Relaxed structures from a DFT study of Zr on Al's site in In3AlAs4 (P-43m)

They can include metastable forms and reference structures, such as a clean host or a free molecule. Learned potentials proposed many of the starting structures, and made any amorphous part.

A periodic cell (Al5As24In18Zr, charge +1), relaxed in r2SCAN+rVV10:
48
Lattice="-5.9727 -5.9727 5.9727 -5.9727 5.9727 5.9727 -5.9727 0 -11.9455" pbc="T T T"
As -7.387 1.418 -7.415
Zr -11.945 -5.953 -5.965
In -8.911 -2.946 -5.984
Al -5.964 0 -5.977
In -8.925 2.954 -5.955
As -4.562 1.45 -4.559
As -10.443 -4.46 -4.459
As -7.38 -1.411 -4.532
As -10.516 1.428 -4.547
In -14.884 0.012 -3.023
In -8.96 0.005 -2.993
In -3.037 -0.013 -3.029
In -5.988 2.989 -2.989
In -11.956 -2.932 -2.937
In -11.92 2.953 -2.949
As -10.5 -1.401 -1.407
As -4.549 -1.429 -1.432
As -13.378 1.414 -1.412
As -7.409 1.433 -1.443
As -10.508 4.545 -1.427
In -8.961 -2.988 0
Al -11.937 0.007 0.022
Al -5.986 0.003 -0.022
In -8.961 2.976 -0.004
As -13.376 -1.425 1.428
As -7.421 -1.404 1.409
As -10.509 1.434 1.44
As -4.544 1.413 1.408
As -7.417 4.543 1.426
In -5.962 -2.935 2.935
In -6.002 2.953 2.941
In -14.887 -0.012 3.029
In -8.96 0.005 2.991
In -3.026 0.019 3.019
In -11.94 2.983 2.983
As -7.469 -4.47 4.46
As -10.539 -1.413 4.53
As -7.4 1.429 4.542
As -4.492 4.481 4.48
As -4.552 -1.439 4.553
As -13.359 1.446 4.561
In -9 2.947 5.949
In -9.007 -2.951 5.978
Al -11.956 -0.004 5.98
Al -5.971 0.005 5.969
As -7.39 -1.44 7.382
As -10.53 1.41 7.419
As -7.465 4.471 7.463

A periodic cell (Al5As24In18Zr, charge -1, atomic moments summing to 1.2 μB), relaxed in r2SCAN+rVV10:
48
Lattice="-5.9727 -5.9727 5.9727 -5.9727 5.9727 5.9727 -5.9727 0 -11.9455" pbc="T T T"
Zr -5.979 0.001 -11.937
As -10.423 4.45 -7.491
As -7.37 1.403 -7.441
In -8.926 -2.943 -5.96
Al -5.951 0.002 -6.005
In -8.919 2.938 -6.01
As -4.559 1.448 -4.578
As -10.416 -4.446 -4.452
As -7.367 -1.391 -4.545
As -10.515 1.434 -4.548
In -5.975 -2.975 -2.981
In -11.913 -2.94 -2.961
In -14.891 -0.019 -3.009
In -8.964 0.008 -3
In -3.018 0.022 -3.022
In -11.965 2.944 -2.952
As -10.515 -1.378 -1.395
As -4.533 -1.436 -1.438
As -13.382 1.406 -1.391
As -7.401 1.438 -1.448
As -10.5 4.531 -1.441
In -8.962 -2.966 -0.005
Al -11.957 0.006 0.045
Al -5.966 0.006 -0.042
In -8.962 2.978 -0.003
As -13.386 -1.442 1.438
As -7.407 -1.384 1.393
As -10.519 1.438 1.448
As -4.537 1.408 1.389
As -7.421 4.527 1.437
In -11.944 -2.976 2.979
In -6.001 -2.94 2.956
In -14.895 0.021 3.018
In -8.954 0.007 2.995
In -3.028 -0.019 3.005
In -5.949 2.95 2.951
As -7.496 -4.449 4.45
As -10.555 -1.386 4.541
As -7.402 1.435 4.543
As -4.567 -1.427 4.563
As -13.359 1.448 4.576
In -8.995 -2.946 5.946
Al -11.971 0.002 6.006
Al -5.977 0.007 5.975
In -9.005 2.934 5.999
As -7.385 -1.434 7.381
As -10.548 1.402 7.438
As -7.506 4.433 7.498

A periodic cell (Al5As24In18Zr, charge -3), relaxed in r2SCAN+rVV10:
48
Lattice="-5.9727 -5.9727 5.9727 -5.9727 5.9727 5.9727 -5.9727 0 -11.9455" pbc="T T T"
In -8.944 -0.09 -8.966
As -7.419 1.323 -7.327
As -10.56 4.589 -7.293
In -8.842 -2.768 -6.089
In -8.864 3.032 -6.015
Al -5.87 0.045 -5.914
Al -11.936 0.085 -5.947
Zr -11.373 -5.41 -5.471
As -7.316 -1.322 -4.508
As -10.457 1.486 -4.541
As -13.206 4.632 -4.518
As -9.816 -3.871 -3.96
In -12.443 -3.487 -3.524
In -5.955 2.906 -2.974
In -6.109 -3.074 -2.918
In -9.07 -0.097 -2.94
In -2.948 -0.001 -2.932
In -12.02 2.908 -2.948
As -10.759 -1.562 -1.57
As -4.573 -1.459 -1.432
As -13.423 1.379 -1.369
As -7.429 1.376 -1.422
As -10.558 4.416 -1.301
In -8.973 -2.943 -0.192
Al -11.865 -0.018 0.005
Al -5.934 0.023 0.019
In -8.874 2.988 0.07
As -10.386 -4.499 1.435
As -7.451 -1.401 1.377
As -4.454 1.459 1.407
As -13.263 -1.463 1.455
As -10.507 1.471 1.466
As -7.318 4.573 1.468
In -15.452 -0.499 2.529
In -6.091 -3.01 2.95
In -8.996 -0.009 2.999
In -5.888 2.988 3.008
As -13.551 1.232 4.436
As -10.591 -1.404 4.549
As -4.648 -1.406 4.5
As -7.407 1.46 4.535
As -7.338 -4.58 4.627
In -8.919 -2.906 5.884
Al -11.977 0.118 5.958
In -8.861 3.109 6.022
As -7.469 -1.285 7.38
As -10.492 1.518 7.393
In -9.056 0.005 9

A periodic cell (Al5As24In18Zr, charge -3, atomic moments summing to 1.1 μB), relaxed in r2SCAN+rVV10:
48
Lattice="-5.9727 -5.9727 5.9727 -5.9727 5.9727 5.9727 -5.9727 0 -11.9455" pbc="T T T"
As -7.395 1.345 -7.411
In -9.066 -2.985 -6.16
Al -11.939 0.079 -5.962
In -8.887 2.982 -6.043
Al -5.914 0.015 -5.929
Zr -11.408 -5.342 -5.419
As -7.41 -1.428 -4.642
As -13.225 4.621 -4.571
As -4.456 1.443 -4.542
As -10.49 1.48 -4.53
As -9.825 -3.895 -3.848
In -12.127 -2.985 -3.065
In -9.006 -0.093 -3.026
In -2.948 -0.015 -2.958
In -5.921 2.942 -2.963
In -6.126 -3.024 -2.934
In -12.029 2.953 -2.936
As -7.419 1.383 -1.462
As -10.624 -1.428 -1.426
As -4.58 -1.444 -1.439
As -13.394 1.351 -1.409
As -16.51 -1.345 -1.274
As -10.543 4.429 -1.301
In -8.928 -3.038 -0.164
Al -5.956 0.026 0
Al -11.912 0.026 0.069
In -8.885 2.958 0.051
As -13.266 -1.5 1.439
As -7.456 -1.415 1.35
As -4.516 1.467 1.423
As -7.327 4.552 1.447
As -10.511 1.481 1.495
In -15.531 -0.597 2.431
In -2.958 -0.061 2.907
In -6.084 -2.985 2.951
In -8.973 -0.015 2.987
In -5.883 3.045 3.064
As -13.519 1.206 4.402
As -4.637 -1.353 4.455
As -7.41 1.459 4.532
As -7.328 -4.59 4.589
As -10.537 -1.409 4.568
In -8.929 -3.003 5.887
Al -11.966 0.103 5.958
In -8.907 3.071 6.019
As -7.47 -1.344 7.338
As -10.506 1.484 7.414
In -9.041 -0.045 8.99

A periodic cell (Al5As24In18Zr, charge -2, atomic moments summing to 0.6 μB), relaxed in r2SCAN+rVV10:
48
Lattice="-5.9727 -5.9727 5.9727 -5.9727 5.9727 5.9727 -5.9727 0 -11.9455" pbc="T T T"
As -7.338 1.361 -7.483
As -10.442 4.492 -7.372
In -8.844 -2.777 -6.031
Al -5.881 0.044 -5.972
Al -11.91 0.068 -5.957
In -8.801 2.947 -6.023
Zr -11.631 -5.753 -5.651
As -7.29 -1.328 -4.519
As -10.487 1.499 -4.529
As -13.337 4.469 -4.468
As -10.203 -4.035 -4.247
In -8.978 -0.001 -3.006
In -3.023 -0.003 -3.02
In -6.082 -3.046 -2.876
In -12 -2.793 -2.889
In -12.004 2.903 -2.831
As -4.559 -1.439 -1.428
As -7.391 1.414 -1.425
As -10.5 -1.333 -1.327
As -13.46 1.346 -1.346
As -10.498 4.467 -1.315
In -8.853 -3.028 -0.111
Al -5.949 0.013 0.005
Al -11.93 0.043 0.106
In -8.882 2.975 0.063
As -10.461 -4.475 1.402
As -7.407 -1.407 1.405
As -4.525 1.468 1.403
As -13.275 -1.466 1.482
As -10.51 1.5 1.497
As -7.346 4.574 1.452
In -15.649 -0.647 2.304
In -3.003 -0.027 2.918
In -11.888 -3.001 3.038
In -6.044 -2.989 2.999
In -8.978 -0.006 2.981
In -5.93 3.005 3.008
As -13.568 1.215 4.367
As -7.414 -4.598 4.548
As -4.572 -1.38 4.507
As -7.402 1.442 4.532
As -10.522 -1.386 4.587
In -8.927 -2.97 5.922
Al -12.015 0.106 5.927
In -8.946 3.012 5.994
As -7.415 -1.357 7.381
As -10.552 1.474 7.395
In -9.03 -0.01 8.926

A periodic cell (Al5As24In18Zr, charge -2, atomic moments summing to 1.6 μB), relaxed in r2SCAN+rVV10:
48
Lattice="-5.9727 -5.9727 5.9727 -5.9727 5.9727 5.9727 -5.9727 0 -11.9455" pbc="T T T"
As -7.348 1.42 -7.446
In -8.948 -2.943 -5.954
Al -5.937 0.014 -5.998
In -8.918 2.969 -6.045
Zr -12.076 5.788 -5.815
As -7.363 -1.376 -4.557
As -10.509 1.458 -4.563
As -4.53 1.471 -4.589
As -10.455 -4.525 -4.538
In -11.871 -2.968 -3.014
In -5.961 -2.951 -2.999
In -14.885 -0.017 -3.005
In -8.961 0.026 -3.013
In -2.985 0.06 -3.007
In -11.938 2.94 -2.924
As -16.422 -1.453 -1.481
As -7.386 1.446 -1.462
As -10.522 -1.368 -1.418
As -4.532 -1.413 -1.442
As -13.376 1.408 -1.375
As -10.484 4.551 -1.439
In -8.947 -2.928 -0.034
Al -11.957 -0.001 0.042
Al -5.971 0.01 -0.042
In -8.958 2.973 -0.01
As -13.382 -1.444 1.435
As -7.393 -1.384 1.39
As -10.516 1.432 1.441
As -4.544 1.439 1.371
As -7.434 4.532 1.429
As -1.7 -1.665 1.665
In -11.924 -2.96 2.97
In -6.005 -2.959 2.982
In -14.896 0.046 2.988
In -8.931 0.023 2.985
In -3.063 0.048 3.028
In -5.918 2.999 2.954
As -7.396 -4.536 4.519
As -10.531 -1.378 4.532
As -7.384 1.457 4.537
As -4.581 -1.409 4.577
As -13.351 1.461 4.557
In -8.948 -2.971 5.899
Al -11.978 -0.008 5.991
Al -5.989 0.007 5.989
In -9.054 2.901 5.962
As -7.386 -1.445 7.378
As -10.568 1.378 7.437

A periodic cell (Al5As24In18Zr, atomic moments summing to 0.6 μB), relaxed in r2SCAN+rVV10:
48
Lattice="-5.9727 -5.9727 5.9727 -5.9727 5.9727 5.9727 -5.9727 0 -11.9455" pbc="T T T"
As -7.37 1.407 -7.433
In -8.913 -2.93 -5.971
Al -5.95 0.006 -5.989
In -8.921 2.928 -5.983
As -4.551 1.45 -4.56
As -10.421 -4.429 -4.452
As -7.368 -1.392 -4.538
As -10.511 1.419 -4.54
In -5.97 -2.977 -2.987
In -14.908 -0.005 -3
In -8.954 0.004 -2.987
In -3.021 -0.005 -3.02
In -11.933 -2.926 -2.946
In -11.942 2.933 -2.944
As -10.509 -1.386 -1.395
As -4.535 -1.437 -1.431
As -13.388 1.407 -1.395
As -7.4 1.443 -1.443
As -10.508 4.536 -1.435
In -8.961 -2.974 -0.003
Al -11.951 0.007 0.036
Al -5.971 0.008 -0.036
In -8.96 2.981 -0.003
As -13.386 -1.44 1.429
As -7.411 -1.388 1.393
As -10.518 1.442 1.439
As -4.532 1.409 1.393
As -7.413 4.533 1.433
In -5.983 -2.926 2.941
In -5.974 2.937 2.944
In -11.948 -2.976 2.983
In -14.898 -0.005 3.017
In -8.964 0.003 2.983
In -3.01 -0.003 2.998
As -7.494 -4.431 4.447
As -10.553 -1.389 4.536
As -7.407 1.419 4.536
As -4.477 4.434 4.473
As -4.552 -1.424 4.551
As -13.367 1.451 4.558
Zr -5.979 -5.954 5.98
In -9.007 -2.933 5.96
Al -11.971 0.005 5.99
Al -5.975 0.005 5.973
In -9.004 2.924 5.976
As -7.398 -1.426 7.392
As -10.549 1.403 7.432
As -7.48 4.422 7.478

A periodic cell (Al11As48In36Zr, charge +1), relaxed in r2SCAN+rVV10:
96
Lattice="5.9727 11.9455 5.9727 5.9727 5.9727 -11.9455 -5.9727 11.9455 -5.9727" pbc="T T T"
In 0.018 14.888 -14.884
As 1.428 16.492 -13.367
In 2.944 9.006 -11.924
Al 0.006 11.95 -11.94
In -2.981 14.939 -11.94
In 2.992 14.932 -11.939
Al 0.002 17.92 -11.937
In 2.984 20.905 -11.936
As 4.545 10.526 -10.515
As 1.43 13.377 -10.517
As -1.427 16.494 -10.515
As 4.544 16.492 -10.515
As 1.427 19.348 -10.514
As 4.544 22.466 -10.517
In 0.006 8.967 -8.955
In -2.94 11.969 -9.004
In 2.984 11.955 -8.954
In 0.006 14.937 -8.963
In 5.966 14.929 -8.962
In 2.986 17.919 -8.961
In 5.962 20.904 -8.958
In 2.983 23.884 -8.959
In 2.941 5.996 -8.912
In 5.953 9.009 -8.909
As 4.544 7.404 -7.392
As 1.43 10.521 -7.399
As 7.411 10.54 -7.377
As -1.421 13.376 -7.4
As 4.543 13.377 -7.399
As 1.433 16.488 -7.406
As 7.395 16.491 -7.4
As 4.543 19.345 -7.403
As 1.424 22.462 -7.402
As 7.385 22.479 -7.416
As 4.53 25.302 -7.383
Al 0.004 5.978 -5.966
In -2.94 8.916 -5.954
In 2.981 8.964 -5.966
Zr -5.97 11.943 -5.969
Al 0.007 11.947 -5.971
Al 5.955 11.945 -5.963
In 2.985 14.932 -5.975
In 8.91 14.885 -5.991
In -2.938 14.981 -5.991
Al 0.008 17.918 -5.989
Al 5.965 17.917 -5.974
In 2.987 20.908 -5.984
As 1.444 19.332 -4.566
As 4.562 22.45 -4.561
As 1.427 7.404 -4.541
As -1.422 10.52 -4.544
As 4.538 10.515 -4.54
As 1.43 13.375 -4.545
As 7.378 13.358 -4.527
As -4.47 13.455 -4.468
As 10.437 16.415 -4.467
As -1.406 16.513 -4.534
As 4.543 16.49 -4.548
As 7.396 19.346 -4.546
In 0.02 3.034 -3.029
In -2.982 5.981 -2.981
In 2.991 5.982 -2.988
In 0.004 8.96 -2.98
In 5.97 8.96 -2.988
In 2.983 11.946 -2.987
In 0.009 14.933 -2.989
In 5.96 14.936 -2.985
In 2.986 17.912 -2.989
In -0.019 20.858 -3.035
In -2.942 11.931 -2.941
As 1.505 22.387 -1.507
As 1.43 4.553 -1.427
As -1.427 7.405 -1.426
As 4.546 7.404 -1.429
As 1.43 10.519 -1.427
As -1.411 13.39 -1.41
As 4.542 13.372 -1.429
As 1.429 16.492 -1.428
As 7.383 16.478 -1.409
As -1.428 19.343 -1.427
As 4.562 19.331 -1.443
Al 0.001 5.979 0.001
In 2.983 8.956 -0.006
Al 0 11.936 0.001
Al 5.972 11.945 -0.007
In 2.987 14.93 -0.009
Al 0 17.91 0
As 1.427 7.404 1.428
As 4.544 10.518 1.421
As 1.411 13.388 1.413
As 7.399 13.374 1.423
As 4.529 16.507 1.413
As 1.427 19.343 1.428
In 2.942 11.927 2.942
In 2.981 5.978 2.982
As 4.472 13.448 4.473

A periodic cell (Al11As48In36Zr, atomic moments summing to 0.6 μB), relaxed in r2SCAN+rVV10:
96
Lattice="5.9727 11.9455 5.9727 5.9727 5.9727 -11.9455 -5.9727 11.9455 -5.9727" pbc="T T T"
Zr 0.002 17.91 -17.912
In 2.982 11.953 -14.929
In 0.003 14.892 -14.895
As 1.428 16.489 -13.374
As 4.545 25.316 -13.37
In 2.942 9.003 -11.946
Al 0 11.95 -11.944
In 2.986 14.929 -11.948
Al 0 17.914 -11.945
In 2.985 20.903 -11.941
As 4.543 10.523 -10.515
As 1.429 13.372 -10.519
As -1.429 16.489 -10.517
As 4.546 16.484 -10.522
As 1.427 19.343 -10.517
As 7.382 19.352 -10.53
As 4.541 22.463 -10.517
In 0.011 8.955 -8.958
In -2.951 11.938 -8.987
In 2.986 11.948 -8.957
In 0.002 14.928 -8.965
In 5.969 14.924 -8.961
In 2.99 17.914 -8.966
In 8.927 17.916 -8.987
In 5.964 20.903 -8.959
In 2.979 23.878 -8.955
In 5.968 8.995 -8.924
As 10.427 19.436 -7.472
As 4.544 7.396 -7.402
As 1.43 10.517 -7.4
As 7.408 10.537 -7.382
As -1.422 13.374 -7.404
As 4.541 13.372 -7.398
As 1.432 16.485 -7.411
As 7.394 16.48 -7.405
As 4.547 19.337 -7.405
As 1.422 22.452 -7.397
As 7.374 22.486 -7.415
As 4.527 25.301 -7.381
In 2.982 2.982 -5.962
Al 0.004 5.962 -5.963
In -2.934 8.907 -5.975
In 2.982 8.95 -5.975
Al 0 11.941 -5.973
Al 5.95 11.934 -5.964
In 2.983 14.929 -5.974
In 8.904 14.875 -5.969
In -2.936 14.979 -5.973
Al 0.019 17.922 -5.988
Al 5.976 17.912 -5.974
In 2.999 20.907 -5.979
As 4.548 16.481 -4.551
As 1.452 19.331 -4.566
As 4.573 22.451 -4.559
As 1.425 7.398 -4.545
As -1.421 10.512 -4.541
As 4.53 10.507 -4.542
As 7.36 13.34 -4.523
As 1.427 13.37 -4.545
As -4.451 13.472 -4.47
As 10.418 16.384 -4.468
As -1.392 16.521 -4.538
As 7.401 19.341 -4.544
In 0.005 3.019 -3.015
In 2.986 5.975 -2.989
In 0.002 8.956 -2.983
In 5.969 8.956 -2.99
In -2.954 11.946 -2.958
In 2.978 11.94 -2.984
In 0.008 14.933 -2.989
In 5.961 14.93 -2.978
In 2.995 17.906 -2.989
In 8.925 17.911 -2.953
In -0.002 20.862 -3.022
As 1.523 22.359 -1.504
As 1.431 4.55 -1.429
As -1.427 7.399 -1.427
As 4.547 7.398 -1.431
As 1.428 10.511 -1.422
As -1.411 13.384 -1.414
As 4.538 13.363 -1.425
As 1.432 16.49 -1.428
As 7.383 16.474 -1.404
As 4.579 19.313 -1.441
Al 0.001 5.973 0.001
In 2.991 8.953 0.001
Al 0 11.939 0
Al 5.972 11.939 0.002
In 2.985 14.926 -0.004
Al 0 17.912 0.001
As 1.43 7.399 1.429
As 4.545 10.514 1.431
As 7.398 13.364 1.436
As 4.528 16.502 1.42
As 1.426 19.344 1.426
In 2.991 5.978 2.984

A periodic cell (Al5As24In18Zr, charge +1), relaxed in HSE06:
48
Lattice="-5.9727 -5.9727 5.9727 -5.9727 5.9727 5.9727 -5.9727 0 -11.9455" pbc="T T T"
As -10.524 -1.435 -7.392
As -7.39 1.42 -7.417
In -8.909 -2.941 -5.989
Al -5.964 0.003 -5.976
In -8.922 2.947 -5.949
As -4.556 1.451 -4.559
As -10.431 -4.454 -4.454
As -7.383 -1.413 -4.534
As -10.512 1.425 -4.54
In -14.89 0.018 -3.022
In -8.954 0.001 -2.989
In -3.038 -0.021 -3.035
In -5.979 2.989 -2.988
In -11.958 -2.931 -2.939
In -11.913 2.949 -2.944
As -10.502 -1.405 -1.412
As -4.547 -1.43 -1.432
As -13.377 1.417 -1.414
As -7.406 1.44 -1.443
As -10.508 4.542 -1.425
In -8.96 -2.984 -0.002
Al -11.937 0.006 0.022
Al -5.985 0.006 -0.021
In -8.961 2.975 -0.003
As -13.375 -1.429 1.432
As -7.417 -1.408 1.411
As -10.512 1.438 1.441
As -4.542 1.418 1.411
As -7.415 4.541 1.422
In -5.958 -2.933 2.935
In -6.007 2.95 2.939
In -14.884 -0.019 3.034
In -8.965 -0.001 2.986
In -3.027 0.018 3.018
In -11.941 2.987 2.984
As -7.484 -4.459 4.45
As -10.537 -1.412 4.532
As -7.406 1.425 4.536
As -4.481 4.467 4.472
As -13.363 1.451 4.558
In -9.001 2.943 5.944
Zr -5.977 -5.954 5.978
In -9.01 -2.944 5.982
Al -11.956 0.001 5.977
Al -5.974 0.008 5.971
As -7.395 -1.435 7.389
As -10.529 1.417 7.417
As -7.473 4.458 7.473

A periodic cell (Al5As24In18Zr, net moment 1 μB), relaxed in HSE06:
48
Lattice="-5.9727 -5.9727 5.9727 -5.9727 5.9727 5.9727 -5.9727 0 -11.9455" pbc="T T T"
As -7.37 1.407 -7.433
In -8.913 -2.93 -5.971
Al -5.95 0.006 -5.989
In -8.921 2.928 -5.983
As -4.551 1.45 -4.56
As -10.421 -4.429 -4.452
As -7.368 -1.392 -4.538
As -10.511 1.419 -4.54
In -5.97 -2.977 -2.987
In -14.908 -0.005 -3
In -8.954 0.004 -2.987
In -3.021 -0.005 -3.02
In -11.933 -2.926 -2.946
In -11.942 2.933 -2.944
As -10.509 -1.386 -1.395
As -4.535 -1.437 -1.431
As -13.388 1.407 -1.395
As -7.4 1.443 -1.443
As -10.508 4.536 -1.435
In -8.961 -2.974 -0.003
Al -11.951 0.007 0.036
Al -5.971 0.008 -0.036
In -8.96 2.981 -0.003
As -13.386 -1.44 1.429
As -7.411 -1.388 1.393
As -10.518 1.442 1.439
As -4.532 1.409 1.393
As -7.413 4.533 1.433
In -5.983 -2.926 2.941
In -5.974 2.937 2.944
In -11.948 -2.976 2.983
In -14.898 -0.005 3.017
In -8.964 0.003 2.983
In -3.01 -0.003 2.998
As -7.494 -4.431 4.447
As -10.553 -1.389 4.536
As -7.407 1.419 4.536
As -4.477 4.434 4.473
As -4.552 -1.424 4.551
As -13.367 1.451 4.558
Zr -5.979 -5.954 5.98
In -9.007 -2.933 5.96
Al -11.971 0.005 5.99
Al -5.975 0.005 5.973
In -9.004 2.924 5.976
As -7.398 -1.426 7.392
As -10.549 1.403 7.432
As -7.48 4.422 7.478

A periodic cell (Al5As24In18Zr, charge -1, net moment 2 μB), relaxed in HSE06:
48
Lattice="-5.9727 -5.9727 5.9727 -5.9727 5.9727 5.9727 -5.9727 0 -11.9455" pbc="T T T"
Zr -5.979 0.001 -11.937
As -10.423 4.45 -7.491
As -7.37 1.403 -7.441
In -8.926 -2.943 -5.96
Al -5.951 0.002 -6.005
In -8.919 2.938 -6.01
As -4.559 1.448 -4.578
As -10.416 -4.446 -4.452
As -7.367 -1.391 -4.545
As -10.515 1.434 -4.548
In -5.975 -2.975 -2.981
In -11.913 -2.94 -2.961
In -14.891 -0.019 -3.009
In -8.964 0.008 -3
In -3.018 0.022 -3.022
In -11.965 2.944 -2.952
As -10.515 -1.378 -1.395
As -4.533 -1.436 -1.438
As -13.382 1.406 -1.391
As -7.401 1.438 -1.448
As -10.5 4.531 -1.441
In -8.962 -2.966 -0.005
Al -11.957 0.006 0.045
Al -5.966 0.006 -0.042
In -8.962 2.978 -0.003
As -13.386 -1.442 1.438
As -7.407 -1.384 1.393
As -10.519 1.438 1.448
As -4.537 1.408 1.389
As -7.421 4.527 1.437
In -11.944 -2.976 2.979
In -6.001 -2.94 2.956
In -14.895 0.021 3.018
In -8.954 0.007 2.995
In -3.028 -0.019 3.005
In -5.949 2.95 2.951
As -7.496 -4.449 4.45
As -10.555 -1.386 4.541
As -7.402 1.435 4.543
As -4.567 -1.427 4.563
As -13.359 1.448 4.576
In -8.995 -2.946 5.946
Al -11.971 0.002 6.006
Al -5.977 0.007 5.975
In -9.005 2.934 5.999
As -7.385 -1.434 7.381
As -10.548 1.402 7.438
As -7.506 4.433 7.498

A periodic cell (Al5As24In18Zr, charge -3), relaxed in HSE06:
48
Lattice="-5.9727 -5.9727 5.9727 -5.9727 5.9727 5.9727 -5.9727 0 -11.9455" pbc="T T T"
In -8.929 -0.084 -8.974
As -7.422 1.334 -7.326
As -10.571 4.589 -7.296
In -8.842 -2.783 -6.089
In -8.882 3.032 -6.013
Al -5.885 0.04 -5.91
Al -11.941 0.078 -5.947
Zr -11.366 -5.409 -5.469
As -7.328 -1.334 -4.504
As -10.465 1.482 -4.535
As -13.206 4.632 -4.533
As -9.842 -3.885 -3.98
In -12.461 -3.497 -3.539
In -12.011 2.931 -2.952
In -5.941 2.92 -2.975
In -6.108 -3.066 -2.902
In -9.073 -0.099 -2.931
In -2.948 0.015 -2.938
As -10.756 -1.566 -1.567
As -4.556 -1.453 -1.43
As -13.397 1.383 -1.372
As -7.421 1.386 -1.431
As -10.55 4.426 -1.298
In -8.968 -2.939 -0.197
Al -11.851 -0.023 0.007
Al -5.937 0.021 0.016
In -8.883 2.98 0.07
As -10.391 -4.495 1.419
As -13.264 -1.468 1.447
As -7.439 -1.411 1.385
As -4.457 1.456 1.407
As -10.515 1.475 1.485
As -7.332 4.574 1.465
In -15.46 -0.509 2.513
In -6.078 -3.01 2.966
In -8.982 -0.004 3
In -5.888 2.996 3.003
As -13.558 1.234 4.433
As -4.63 -1.397 4.501
As -7.405 1.474 4.539
As -7.332 -4.592 4.626
As -10.578 -1.394 4.555
In -8.918 -2.924 5.881
Al -11.986 0.122 5.955
In -8.87 3.098 6.037
As -7.483 -1.288 7.38
As -10.498 1.501 7.405
In -9.048 0.006 9.015

A periodic cell (Al5As24In18Zr, charge -2, net moment 1 μB), relaxed in HSE06:
48
Lattice="-5.9727 -5.9727 5.9727 -5.9727 5.9727 5.9727 -5.9727 0 -11.9455" pbc="T T T"
As -7.327 1.374 -7.468
As -10.428 4.462 -7.405
In -8.847 -2.78 -6.015
Al -5.885 0.034 -5.959
In -8.82 2.946 -6.012
Al -11.917 0.059 -5.949
Zr -11.665 -5.837 -5.685
As -7.294 -1.341 -4.499
As -10.486 1.492 -4.522
As -13.377 4.444 -4.454
As -10.284 -4.07 -4.328
In -8.968 0.004 -2.993
In -2.994 0.017 -3.002
In -6.069 -3.049 -2.869
In -11.978 -2.796 -2.885
In -11.986 2.922 -2.85
As -4.544 -1.433 -1.436
As -7.39 1.436 -1.425
As -10.477 -1.347 -1.326
As -13.436 1.368 -1.339
As -10.494 4.481 -1.326
In -8.84 -3.038 -0.099
Al -5.95 0.013 -0.005
Al -11.922 0.033 0.101
In -8.903 2.984 0.063
As -10.453 -4.48 1.41
As -7.404 -1.403 1.409
As -4.516 1.46 1.397
As -7.355 4.577 1.447
As -13.282 -1.466 1.47
As -10.507 1.491 1.506
In -15.664 -0.649 2.277
In -2.985 -0.006 2.938
In -11.886 -2.99 3.027
In -6.021 -2.967 2.995
In -8.966 -0.002 2.997
In -5.936 2.994 2.985
As -13.576 1.226 4.352
As -7.408 -4.549 4.54
As -4.556 -1.365 4.511
As -7.403 1.453 4.542
As -10.53 -1.376 4.59
In -8.934 -2.953 5.93
Al -12.033 0.122 5.917
In -8.974 2.995 6.002
As -7.419 -1.358 7.398
As -10.559 1.45 7.41
In -9.004 0.006 8.956

A periodic cell (Al5As24In18Zr, charge +1), relaxed in DD-RSH-CAM:
48
Lattice="-5.9727 -5.9727 5.9727 -5.9727 5.9727 5.9727 -5.9727 0 -11.9455" pbc="T T T"
As -7.387 1.418 -7.415
Zr -11.945 -5.953 -5.965
In -8.911 -2.946 -5.984
Al -5.964 0 -5.977
In -8.925 2.954 -5.955
As -4.562 1.45 -4.559
As -10.443 -4.46 -4.459
As -7.38 -1.411 -4.532
As -10.516 1.428 -4.547
In -14.884 0.012 -3.023
In -8.96 0.005 -2.993
In -3.037 -0.013 -3.029
In -5.988 2.989 -2.989
In -11.956 -2.932 -2.937
In -11.92 2.953 -2.949
As -10.5 -1.401 -1.407
As -4.549 -1.429 -1.432
As -13.378 1.414 -1.412
As -7.409 1.433 -1.443
As -10.508 4.545 -1.427
In -8.961 -2.988 0
Al -11.937 0.007 0.022
Al -5.986 0.003 -0.022
In -8.961 2.976 -0.004
As -13.376 -1.425 1.428
As -7.421 -1.404 1.409
As -10.509 1.434 1.44
As -4.544 1.413 1.408
As -7.417 4.543 1.426
In -5.962 -2.935 2.935
In -6.002 2.953 2.941
In -14.887 -0.012 3.029
In -8.96 0.005 2.991
In -3.026 0.019 3.019
In -11.94 2.983 2.983
As -7.469 -4.47 4.46
As -10.539 -1.413 4.53
As -7.4 1.429 4.542
As -4.492 4.481 4.48
As -4.552 -1.439 4.553
As -13.359 1.446 4.561
In -9 2.947 5.949
In -9.007 -2.951 5.978
Al -11.956 -0.004 5.98
Al -5.971 0.005 5.969
As -7.39 -1.44 7.382
As -10.53 1.41 7.419
As -7.465 4.471 7.463

A periodic cell (Al5As24In18Zr, net moment 1 μB), relaxed in DD-RSH-CAM:
48
Lattice="-5.9727 -5.9727 5.9727 -5.9727 5.9727 5.9727 -5.9727 0 -11.9455" pbc="T T T"
As -7.37 1.407 -7.433
In -8.913 -2.93 -5.971
Al -5.95 0.006 -5.989
In -8.921 2.928 -5.983
As -4.551 1.45 -4.56
As -10.421 -4.429 -4.452
As -7.368 -1.392 -4.538
As -10.511 1.419 -4.54
In -5.97 -2.977 -2.987
In -14.908 -0.005 -3
In -8.954 0.004 -2.987
In -3.021 -0.005 -3.02
In -11.933 -2.926 -2.946
In -11.942 2.933 -2.944
As -10.509 -1.386 -1.395
As -4.535 -1.437 -1.431
As -13.388 1.407 -1.395
As -7.4 1.443 -1.443
As -10.508 4.536 -1.435
In -8.961 -2.974 -0.003
Al -11.951 0.007 0.036
Al -5.971 0.008 -0.036
In -8.96 2.981 -0.003
As -13.386 -1.44 1.429
As -7.411 -1.388 1.393
As -10.518 1.442 1.439
As -4.532 1.409 1.393
As -7.413 4.533 1.433
In -5.983 -2.926 2.941
In -5.974 2.937 2.944
In -11.948 -2.976 2.983
In -14.898 -0.005 3.017
In -8.964 0.003 2.983
In -3.01 -0.003 2.998
As -7.494 -4.431 4.447
As -10.553 -1.389 4.536
As -7.407 1.419 4.536
As -4.477 4.434 4.473
As -4.552 -1.424 4.551
As -13.367 1.451 4.558
Zr -5.979 -5.954 5.98
In -9.007 -2.933 5.96
Al -11.971 0.005 5.99
Al -5.975 0.005 5.973
In -9.004 2.924 5.976
As -7.398 -1.426 7.392
As -10.549 1.403 7.432
As -7.48 4.422 7.478
